Relaxed structures: amorphous Ge38Sb15Se26Te21

A learned potential made each cell by melting and quenching, and DFT then relaxed it at 0 K.

A cell of the glass, with its volume free (Ge36Sb14Se25Te20), relaxed in r2SCAN+rVV10:
95
Lattice="13.9615 0 0 0 13.9615 0 0 0 13.9615" pbc="T T T"
Ge 11.184 0.672 0.334
Ge 5.55 7.005 0.304
Se 10.254 10.933 0.298
Ge 11.916 7.624 0.357
Te 6.148 10.731 0.578
Te 3.249 5.705 1.103
Sb 0.191 0.999 1.213
Ge 1.556 9.354 1.29
Se 13.097 9.53 1.269
Ge 4.067 13.24 1.252
Te 3.025 1.754 1.426
Ge 1.905 11.863 1.575
Ge 8.346 8.751 1.711
Se 13.611 4.389 1.803
Ge 8.063 3.107 2.025
Sb 10.163 6.509 1.973
Ge 7.958 0.56 2.505
Se 6.43 7.258 2.763
Se 5.836 3.541 3.02
Ge 2.431 7.734 3.024
Ge 4.733 9.072 3.005
Ge 0.878 5.706 3.394
Sb 6.035 12.667 3.376
Te 10.226 13.45 3.396
Te 0.49 12.949 3.521
Se 9.633 3.714 3.93
Ge 11.358 7.516 4.098
Se 9.016 9.947 4.087
Sb 12.162 10.16 4.107
Sb 13.711 2.235 4.668
Te 2.129 3.76 4.785
Te 0.906 9.399 4.935
Ge 8.44 12.201 4.958
Ge 6.058 2.411 5.083
Se 13.214 6.299 5.15
Te 4.513 0.278 5.18
Ge 8.068 5.178 5.297
Ge 2.402 11.653 5.386
Te 5.025 9.892 5.565
Sb 8.627 1.764 5.67
Ge 7.911 8.503 5.817
Se 9.954 6.893 5.995
Sb 12.104 3.994 6.2
Se 5.188 3.876 6.758
Te 2.723 6.933 6.785
Se 11.969 10.68 6.765
Te 11.577 0.827 7.015
Ge 5.431 7.504 7.015
Ge 9.754 11.641 7.046
Se 1.482 1.206 7.361
Se 8.74 3.804 7.37
Ge 2.434 4.24 7.597
Te 7.238 0.154 7.844
Se 8.482 9.76 7.978
Te 1.73 11.39 8.137
Ge 13.899 4.612 8.203
Ge 10.793 8.563 8.212
Se 13.665 7.112 8.603
Ge 6.675 3.173 8.709
Ge 13.542 1.019 8.773
Sb 4.319 12.352 8.875
Sb 9.754 13.542 8.942
Sb 3.546 1.201 9.216
Sb 2.254 8.155 9.292
Se 5.047 8.661 9.255
Te 10.68 5.917 9.598
Se 7.043 5.751 9.668
Ge 13.249 3.09 10.12
Sb 13.842 12.822 10.294
Se 8.99 2.501 10.651
Te 11.671 9.814 10.661
Te 2.904 5.58 10.75
Ge 12.64 7.189 10.854
Ge 5.387 6.918 11.13
Se 7.923 11.49 11.066
Ge 1.937 0.375 11.234
Ge 11.23 2.383 11.439
Se 3.988 11.457 11.352
Sb 8.77 5.077 11.584
Te 5.478 1.257 11.733
Se 11.635 13.953 11.822
Ge 6.208 9.829 11.872
Te 0.897 2.581 12.214
Ge 3.76 13.485 12.698
Se 8.308 7.952 12.769
Ge 10.447 8.982 12.833
Se 2.193 8.957 12.925
Ge 4.069 3.264 12.995
Ge 1.853 6.608 13.045
Sb 13.346 5.592 13.313
Ge 8.224 11.831 13.365
Te 6.469 4.524 13.577
Se 11.081 3.123 13.719
Te 8.331 0.438 13.816
Se 0.429 12.709 13.834

A cell of the glass, with its volume free (Ge39Sb16Se26Te21), relaxed in r2SCAN+rVV10:
102
Lattice="14.4135 0 0 0 14.4135 0 0 0 14.4135" pbc="T T T"
Sb 10.553 2.444 0.047
Se 5.428 6.343 0.394
Sb 13.903 2.017 0.594
Ge 12.065 5.898 0.59
Se 8.534 4.018 0.667
Te 2.29 9.748 0.806
Se 13.346 7.908 0.881
Sb 8.198 8.062 0.851
Se 4.197 13.794 0.888
Ge 9.236 11.765 0.979
Te 12.95 11.919 1.159
Ge 9.737 5.963 1.424
Ge 11.719 9.576 1.402
Sb 1.954 12.599 1.499
Sb 9.72 0.195 1.644
Ge 7.18 0.807 1.696
Ge 2.578 3.73 1.697
Ge 13.433 4.35 1.941
Ge 4.845 4.668 1.985
Ge 4.595 9.082 2.237
Te 1.197 5.857 2.26
Sb 1.523 1.379 2.536
Ge 6.351 2.903 2.849
Te 7.198 11.188 2.855
Ge 5.451 13.923 3.042
Se 11.709 0.689 3.3
Ge 8.229 8.738 3.577
Ge 10.614 9.548 3.648
Ge 12.572 12.841 3.594
Se 10.033 5.966 3.822
Te 4.654 6.613 3.802
Se 4.465 1.66 3.886
Se 14.309 9.7 3.968
Ge 12.794 3.906 4.298
Sb 10.125 3.4 4.397
Te 3.763 10.526 4.41
Se 10.555 11.835 4.362
Ge 14.377 1.947 4.643
Se 7.161 3.927 4.878
Ge 12.455 8.573 5.071
Ge 1.768 9.12 5.303
Ge 6.366 12.351 5.263
Te 8.069 0.147 5.586
Sb 2.159 6.443 5.579
Sb 13.625 13.992 5.825
Sb 13.496 6.047 5.918
Se 1.669 13.244 5.895
Ge 5.968 2.032 6.147
Te 1.806 2.756 6.434
Sb 6.185 8.651 6.36
Te 8.132 10.659 6.798
Ge 10.518 3.536 7.109
Se 12.188 9.781 7.187
Ge 9.837 8.387 7.464
Se 1.242 10.052 7.513
Ge 2.246 0.372 7.647
Se 12.496 2.207 7.631
Ge 14.14 4.007 7.735
Se 4.513 14.173 7.726
Te 7.443 6.51 7.767
Te 11.379 5.849 7.995
Ge 13.936 8.22 8.105
Ge 8.752 14.388 8.145
Se 2.684 6.64 8.19
Se 10.498 12.74 8.353
Te 5.137 10.095 8.572
Ge 9.055 2.34 8.77
Te 6.602 3.108 8.899
Ge 2.879 8.928 8.944
Se 13.966 12.759 9.536
Ge 5.35 0.82 9.846
Te 3.093 3.204 9.823
Se 7.258 13.611 9.799
Ge 1.147 0.054 9.915
Ge 12.034 14.364 9.867
Ge 0.573 3.822 10.095
Te 9.98 8.848 10.165
Sb 7.152 7.845 10.319
Ge 9.262 11.727 10.445
Te 13.777 8.536 10.807
Se 10.038 2.567 10.927
Se 14.129 1.722 11.001
Se 4.43 6.304 10.989
Sb 1.832 10.004 11.167
Te 4.435 12.157 11.643
Ge 2.731 14.085 11.849
Se 8.077 5.939 11.904
Sb 0.418 5.815 12.008
Ge 3.337 2.088 12.189
Te 10.998 13.222 12.242
Te 12.155 5.092 12.512
Ge 9.329 0.899 12.564
Ge 5.88 5.387 12.612
Sb 3.31 8.093 12.839
Se 5.655 9.188 12.783
Te 5.722 2.792 13.041
Te 0.784 13.344 13.416
Ge 6.986 0.103 13.471
Se 7.617 12.078 13.498
Sb 1.574 3.476 13.657
Se 10.128 9.378 14.021
Ge 5.188 11.27 14.172

A cell of the glass, with its volume free (Ge37Sb14Se26Te21), relaxed in r2SCAN+rVV10:
98
Lattice="14.2449 0 0 0 14.2449 0 0 0 14.2449" pbc="T T T"
Sb 13.169 0.006 0.242
Sb 0.062 9.187 0.493
Ge 3.028 0.092 0.584
Se 6.392 13.023 0.654
Ge 9.501 9.053 0.845
Sb 9.211 2.335 0.983
Te 2.634 5.004 1.246
Te 6.019 6.383 1.282
Ge 8.57 6.78 1.543
Se 1.647 12.578 1.466
Ge 12.852 3.625 1.713
Se 12.508 5.976 1.684
Ge 1.03 3.068 1.892
Ge 10.005 14.138 1.869
Se 4.015 9.766 2.643
Ge 3.839 1.075 2.713
Se 5.803 2.476 2.689
Te 12.458 11.123 2.781
Ge 9.942 10.431 3.003
Sb 12.404 14.002 3.18
Ge 2.937 11.839 3.322
Ge 9.796 3.336 3.426
Ge 5.68 4.837 3.386
Te 8.421 12.624 3.414
Ge 14.135 5.796 3.599
Se 1.811 1.789 3.741
Ge 3.384 5.632 3.679
Ge 9.256 5.766 3.691
Se 0.63 8.218 3.74
Se 12.118 2.778 3.851
Se 4.606 13.456 3.988
Ge 11.024 7.489 4.107
Ge 3.03 8.081 4.056
Se 7.261 5.48 5.032
Ge 9.375 9.14 5.149
Se 6.956 9.446 5.13
Sb 8.387 1.796 5.15
Se 1.536 11.516 5.153
Sb 10.084 13.735 5.445
Te 1.83 4.865 5.62
Te 12.504 6.038 5.758
Ge 0.492 7.721 6.385
Ge 3.732 11.217 6.381
Te 3.474 8.485 6.605
Te 4.702 2.556 6.87
Se 9.79 10.74 6.894
Te 13.186 10.125 6.954
Ge 7.403 10.729 7.11
Te 0.597 0.289 7.17
Sb 4.199 5.361 7.201
Te 9.615 3.219 7.278
Ge 11.971 1.693 7.507
Te 6.613 13.166 7.638
Ge 3.385 13.98 7.739
Te 10.201 6.856 8.163
Se 0.305 6.038 8.739
Se 2.938 11.587 8.718
Ge 11.83 8.858 8.78
Ge 6.248 3.056 8.942
Te 11.069 13.566 8.86
Se 6.574 5.432 9.026
Sb 13.814 12.646 8.972
Ge 8.368 1.66 9.143
Te 6.627 9.458 9.2
Ge 2.649 5.862 9.4
Ge 0.871 2.005 9.528
Se 12.643 3.056 9.5
Ge 5.381 11.879 9.816
Sb 3.475 8.297 10.133
Se 3.394 0.463 10.198
Ge 13.52 7.72 10.154
Sb 9.958 9.943 10.412
Ge 4.523 2.548 10.661
Ge 9.69 7.222 10.703
Ge 11.866 1.142 10.95
Se 14.216 0.248 11.14
Se 9.107 3.105 11.082
Se 7.756 13.402 11.227
Te 2.535 4.131 11.386
Ge 1.165 8.639 11.42
Sb 7.674 5.477 11.614
Te 12.001 6.519 12.016
Se 11.879 10.523 12.177
Te 4.837 7.215 12.345
Sb 0.806 11.018 12.509
Se 3.583 11.006 12.55
Ge 8.117 1.322 12.647
Sb 4.763 13.572 12.865
Te 7.783 9.787 13.025
Te 5.569 2.353 13.08
Ge 8.095 12.383 13.347
Se 1.158 7.232 13.352
Ge 11.793 8.693 13.739
Sb 11.777 2.44 13.816
Te 9.6 5.278 13.955
Ge 5.019 9.406 13.989
Se 1.221 1.602 14.12
Se 10.332 12.756 14.152

A cell of the glass, with its volume free (Ge39Sb16Se26Te21), relaxed in r2SCAN+rVV10:
102
Lattice="14.4175 0 0 0 14.4175 0 0 0 14.4175" pbc="T T T"
Ge 6.448 12.095 0.11
Se 5.08 4.253 0.201
Se 10.4 11.917 0.234
Sb 2.556 11.742 0.398
Ge 9.971 1.17 0.623
Te 1.307 4.949 0.636
Sb 3.903 6.476 0.934
Se 1.922 9.251 0.921
Ge 13.586 14.072 1.112
Se 8.181 4.232 1.274
Ge 10.464 3.461 1.415
Ge 10.875 9.881 1.38
Se 4.84 11.233 1.656
Ge 2.911 1.48 1.762
Ge 8.425 12.189 1.756
Se 13.661 2.124 1.856
Te 6.696 7.832 1.865
Se 5.289 1.325 2.204
Se 13.061 9.826 2.326
Ge 9.615 14.162 2.6
Ge 1.385 3.241 2.803
Ge 7.915 5.845 3.005
Ge 11.965 13.585 3.062
Te 2.34 13.693 3.312
Te 9.319 10.315 3.501
Ge 11.109 4.212 3.689
Te 3.345 5.94 3.773
Te 10.234 6.653 3.786
Se 13.401 4.761 4.098
Ge 4.789 14.391 4.109
Ge 0.989 7.417 4.156
Sb 8.275 1.279 4.315
Se 6.294 12.52 4.303
Sb 12.197 11.199 4.387
Se 2.478 9.561 4.49
Se 6.743 4.791 4.763
Ge 12.392 0.695 4.939
Ge 10.536 2.341 5.174
Sb 0.573 1.388 5.309
Ge 6.743 8.944 5.39
Ge 0.58 10.928 5.478
Ge 5.412 6.678 5.55
Sb 8.113 13.364 6.036
Te 12.508 8.342 6.214
Ge 1.096 13.308 6.313
Ge 4.577 0.857 6.422
Te 3.332 3.048 6.487
Ge 13.484 5.126 6.476
Se 1.197 6.309 6.483
Ge 3.149 8.65 6.751
Se 8.384 7.82 6.919
Te 11.576 13.734 7.07
Te 5.249 10.371 7.199
Se 14.242 2.887 7.471
Ge 10.323 3.068 7.474
Ge 6.761 0.698 7.592
Se 1.372 10.129 7.752
Sb 10.316 9.622 7.902
Sb 3.239 13.419 7.857
Sb 11.248 5.555 8.044
Te 5.417 5.565 8.082
Ge 13.844 12.949 8.204
Ge 14.006 8.492 8.46
Sb 12.212 1.868 8.921
Ge 7.025 7.579 8.947
Sb 8.295 2.381 9.079
Sb 2.235 1.356 9.187
Te 8.141 11.061 9.445
Te 12.807 10.851 9.461
Se 1.924 5.192 9.612
Ge 3.594 7.054 9.633
Se 5.93 13.994 9.631
Ge 5.826 9.667 9.755
Se 9.556 0.248 9.944
Ge 10.986 7.852 9.993
Te 12.18 4.316 10.428
Te 8.783 6.39 10.529
Te 0.148 14.157 10.53
Ge 4.317 0.949 10.921
Se 5.488 3.056 11.026
Sb 0.053 6.427 11.15
Ge 1.001 11.434 11.051
Se 1.548 8.623 11.616
Se 4.827 6.672 11.782
Sb 7.843 13.855 11.769
Se 11.002 9.504 12.005
Ge 9.179 11.232 12.014
Sb 1.486 4.029 12.185
Te 3.717 11.71 12.175
Ge 4.142 4.476 12.418
Te 7.14 9.798 13.052
Ge 4.638 14.133 13.101
Se 14.146 11.471 13.206
Te 8.024 1.78 13.392
Ge 0.298 9.195 13.595
Se 11.93 0.525 13.75
Te 2.272 0.869 13.711
Sb 8.041 7.121 13.707
Ge 13.357 2.717 13.818
Se 11.535 4.404 13.965
Ge 10.614 8.152 14.001
Te 13.087 7.155 14.178

A cell of the glass, with its volume free (Ge37Sb14Se26Te21), relaxed in r2SCAN+rVV10:
98
Lattice="14.1309 0 0 0 14.1309 0 0 0 14.1309" pbc="T T T"
Ge 5.288 3.591 0.044
Sb 11.845 3.086 0.12
Ge 4.589 6.033 0.088
Se 1.543 9.526 0.226
Sb 13.766 6.765 0.887
Sb 9.78 9.003 1.148
Se 4.746 10.659 1.149
Se 6.772 13.582 1.447
Se 11.633 5.334 1.492
Te 12.95 0.754 1.553
Sb 11.969 10.851 1.582
Te 9.431 2.334 1.722
Ge 1.959 4.027 1.793
Se 2.718 1.628 1.956
Ge 5.664 3.602 2.48
Te 3.941 7.078 2.512
Sb 7.836 5.23 2.65
Sb 7.736 10.075 2.903
Te 1.172 12.284 3.042
Ge 6.543 7.622 3.117
Te 13.46 8.48 3.142
Ge 1.939 9.584 3.197
Se 0.137 3.9 3.492
Ge 0.705 1.363 3.596
Se 6.531 1.851 3.835
Ge 3.849 4.658 3.827
Se 9.991 7.067 3.939
Te 10.851 11.806 4.007
Ge 10.916 0.48 4.074
Se 4.887 11.427 4.554
Ge 3.256 13.369 4.596
Se 11.266 3.562 5.294
Ge 7.407 3.717 5.309
Ge 1.675 4.647 5.33
Sb 9.004 9.106 5.292
Ge 14.082 11.711 5.459
Ge 7.292 12.883 5.587
Se 1.989 8.964 5.671
Te 6.403 7.864 5.825
Te 13.016 0.089 5.889
Se 2.569 2.317 5.948
Se 5.194 4.797 5.887
Ge 10.604 5.766 5.909
Se 9.332 0.4 6.242
Se 12.517 7.155 6.42
Sb 4.209 9.935 6.518
Te 2.112 12.666 7.002
Ge 7.564 1.902 7.143
Se 5.887 0.111 7.338
Ge 10.461 12.172 7.315
Ge 1.022 1.032 7.526
Ge 11.668 2.486 7.531
Ge 8.643 5.616 7.461
Se 7.982 11.254 7.528
Ge 4.078 3.313 7.853
Te 13.787 4.046 8.157
Te 12.469 10.278 8.462
Se 9.443 7.71 8.572
Ge 11.907 7.713 8.639
Ge 10.031 3.934 8.746
Te 2.731 5.625 8.753
Ge 7.229 13.003 9.194
Se 8.461 2.144 9.411
Ge 13.524 13.786 9.444
Se 2.652 1.599 9.604
Te 5.75 8.009 9.562
Te 10.781 13.394 9.791
Se 5.065 11.962 9.996
Sb 6.365 4.127 10.227
Te 1.777 9.469 10.186
Sb 13.204 5.992 10.326
Ge 1.153 3.452 10.497
Ge 1.664 12.259 10.512
Ge 4.398 5.931 10.748
Ge 4.918 1.735 10.76
Ge 8.211 7.423 10.835
Ge 11.551 11.052 10.929
Te 10.758 4.849 11.127
Te 8.607 10.201 11.053
Te 13.346 1.497 11.347
Ge 5.771 9.969 11.45
Se 13.766 11.964 12.122
Ge 5.306 13.398 12.068
Ge 0.338 9.654 12.323
Se 2.929 6.567 12.58
Se 2.979 12.773 12.749
Se 3.674 2.514 12.76
Sb 7.56 3.599 12.823
Te 12.354 8.171 12.829
Ge 3.566 10.277 13.185
Ge 8.676 10.82 13.633
Te 6.483 7.756 13.673
Se 0.488 3.738 13.843
Te 10.521 12.721 13.777
Sb 8.362 0.601 13.921
Sb 1.133 1.164 13.856
Ge 6.366 11.844 13.94
Sb 8.646 5.988 14.046

A cell of the glass, with its volume free (Ge39Sb16Se26Te21), relaxed in r2SCAN+rVV10:
102
Lattice="14.5117 0 0 0 14.5117 0 0 0 14.5117" pbc="T T T"
Se 13.058 14.351 0.236
Se 6.118 2.361 0.254
Sb 14.001 3.653 0.415
Te 2.699 0.652 0.464
Te 8.958 14.144 0.542
Te 3.276 4.923 0.863
Sb 5.248 12.725 1.137
Te 8.008 8.715 1.175
Te 11.109 11.489 1.584
Se 2.4 10.205 1.726
Ge 1.121 6.295 1.854
Sb 0.613 12.07 1.856
Ge 10.668 8.559 2.118
Ge 3.024 2.576 2.204
Ge 7.198 11.102 2.174
Te 7.872 4.811 2.509
Sb 6.274 7.172 2.853
Ge 1.607 8.438 3.115
Sb 10.395 1.578 3.235
Ge 10.135 6.227 3.339
Ge 9.212 11.971 3.331
Ge 6.062 14.127 3.297
Te 12.072 4.473 3.403
Se 13.713 8.533 3.394
Se 1.018 2.664 3.532
Sb 5.309 2.167 3.656
Se 5.577 10.393 3.843
Ge 8.474 14.261 3.84
Ge 1.33 5.039 4.002
Sb 13.405 11.032 4
Te 12.326 14.442 4.479
Te 2.686 13.683 4.751
Se 3.565 5.106 4.907
Ge 7.595 8.493 4.929
Ge 5.231 12.554 5.134
Sb 7.615 4.415 5.368
Te 2.619 9.442 5.486
Te 9.67 10.793 5.626
Ge 3.919 1.302 5.744
Se 9.3 6.459 5.683
Sb 9.787 2.521 5.886
Te 0.072 6.13 6.097
Ge 0.57 11.007 6.118
Ge 12.169 4.497 6.234
Sb 8.445 0.044 6.53
Ge 3.089 3.474 6.625
Sb 10.957 13.189 6.649
Se 13.652 2.483 6.768
Ge 0.911 13.401 6.832
Te 6.036 7.53 6.927
Ge 0.805 4.027 7.487
Se 13.871 9.471 7.521
Se 5.008 3.681 8.047
Ge 3.819 8.829 7.954
Sb 5.304 1.04 8.078
Te 5.141 12.108 8.159
Se 2.61 6.707 8.518
Se 10.833 8.032 8.489
Ge 2.663 13.053 8.587
Ge 11.89 10.38 8.82
Sb 7.976 8.517 9.173
Se 3.034 0.825 9.312
Te 10.908 4.171 9.269
Se 13.319 13.357 9.281
Ge 11.672 0.653 9.433
Se 7.669 5.98 9.57
Ge 0.228 4.33 9.878
Sb 1.027 9.336 10.099
Ge 11.569 6.506 10.185
Se 9.289 11.951 10.254
Ge 12.924 2.702 10.358
Se 13.947 6.522 10.465
Se 5.517 8.94 10.495
Ge 1.859 11.865 10.589
Ge 5.469 11.424 10.737
Sb 3.696 6.293 10.817
Te 12.959 9.755 11.288
Ge 0.038 13.311 11.304
Se 2.124 4.108 11.425
Se 8.397 3.083 11.649
Se 0.703 1.042 11.725
Se 6.443 0.118 11.822
Se 10.583 0.331 11.783
Ge 8.378 5.447 11.805
Se 8.958 8.873 11.916
Ge 7.532 12.264 11.881
Sb 5.899 2.899 12.241
Ge 10.299 6.909 12.332
Ge 10.663 12.45 12.291
Te 2.387 8.199 12.452
Te 3.598 11.953 12.489
Te 12.207 3.762 12.707
Ge 6.546 8.702 12.875
Ge 13.067 12.462 13.048
Te 6.375 5.966 13.389
Ge 1.189 5.435 13.567
Ge 11.083 1.47 13.99
Ge 0.355 1.336 14.067
Ge 9.064 11.663 14.107
Ge 6.546 0.062 14.21
Se 14.128 10.762 14.329
Te 11.708 7.22 14.498
